Relaxed surfaces of ZnAlAsSe (Pmn21)

Miller indices refer to the conventional cell with roughly a = 4.0 Å, b = 8.0 Å, c = 5.7 Å. A slab's termination, or an adsorbate's site, needn't be the most stable one. Unless it was free, the lattice is the bulk crystal's, which may come from another functional.

A (010) slab (4 Al, 4 As, 4 Se and 4 Zn atoms), relaxed in r2SCAN:
16
Lattice="4.0086 0 0 0 5.6771 0 0 0 27.975" pbc="T T F"
Se 0 1.321 6.861
Zn 2.004 2.532 7.494
Al 0 0.082 8.947
As 2.004 4.371 9.005
As 0 1.511 10.954
Al 2.004 2.911 10.975
Zn 0 0.049 12.874
Se 2.004 4.252 13.013
Se 0 1.413 14.962
Zn 2.004 2.887 15.101
Al 0 0.073 17
As 2.004 4.35 17.021
As 0 1.533 18.97
Al 2.004 2.92 19.028
Zn 0 5.371 20.481
Se 2.004 4.159 21.114
